Relaxed surfaces of KAlSi (P4/nmm)

Miller indices refer to the conventional cell with roughly a = 4.3 Å, c = 8.1 Å. A slab's termination, or an adsorbate's site, needn't be the most stable one. Unless it was free, the lattice is the bulk crystal's, which may come from another functional.

A (001) slab with H added as an adsorbate (Al4HK4Si4), relaxed in r2SCAN with the first 8 atoms held:
13
Lattice="4.2485 4.2485 0 -4.2485 4.2485 0 0 0 21.3282" pbc="T T F"
K -1.062 3.186 6.496
K 3.186 3.186 6.496
Si 1.062 1.062 7.943
Si 1.062 5.311 7.943
Al -1.062 1.062 9.414
Al -3.186 3.186 9.414
Al 1.062 3.186 9.414
Al -1.062 5.311 9.414
Si 3.186 3.186 10.755
Si -1.062 3.186 10.887
K 1.063 1.062 12.32
H 3.186 3.186 12.317
K 1.062 5.311 12.321

A (001) slab with OH added as an adsorbate (Al4HK4OSi4), relaxed in r2SCAN with the first 8 atoms held:
14
Lattice="4.2485 4.2485 0 -4.2485 4.2485 0 0 0 21.3282" pbc="T T F"
K -1.062 3.186 6.496
K 3.186 3.186 6.496
Si 1.062 1.062 7.943
Si 1.062 5.311 7.943
Al -1.062 1.062 9.414
Al -3.186 3.186 9.414
Al 1.062 3.186 9.414
Al -1.062 5.311 9.414
Si -1.062 3.19 10.766
Si -1.062 7.422 10.909
K 0.962 1.118 12.348
K 1.163 5.369 12.348
O -1.064 2.944 12.559
H -1.058 3.749 13.097

A (001) slab with OH added as an adsorbate (Al4HK4OSi4), relaxed in r2SCAN with the first 8 atoms held:
14
Lattice="4.2485 4.2485 0 -4.2485 4.2485 0 0 0 21.3282" pbc="T T F"
K -1.062 3.186 6.496
K 3.186 3.186 6.496
Si 1.062 1.062 7.943
Si 1.062 5.311 7.943
Al -1.062 1.062 9.414
Al -3.186 3.186 9.414
Al 1.062 3.186 9.414
Al -1.062 5.311 9.414
Si 3.175 3.186 10.801
Si -1.046 3.186 10.873
K -3.175 5.139 12.894
K 1.074 5.482 12.894
O 0.181 7.435 14.172
H -0.028 7.435 15.109

A (001) slab with OH added as an adsorbate (Al4HK4OSi4), relaxed in r2SCAN with the first 8 atoms held:
14
Lattice="4.2485 4.2485 0 -4.2485 4.2485 0 0 0 21.3282" pbc="T T F"
K -1.062 3.186 6.496
K 3.186 3.186 6.496
Si 1.062 1.062 7.943
Si 1.062 5.311 7.943
Al -1.062 1.062 9.414
Al -3.186 3.186 9.414
Al 1.062 3.186 9.414
Al -1.062 5.311 9.414
Si -1.056 3.181 10.775
Si 3.177 3.196 10.887
K -3.117 5.242 12.789
K 0.942 5.431 12.941
O -1.476 3.6 13.885
H -1.324 3.448 14.825
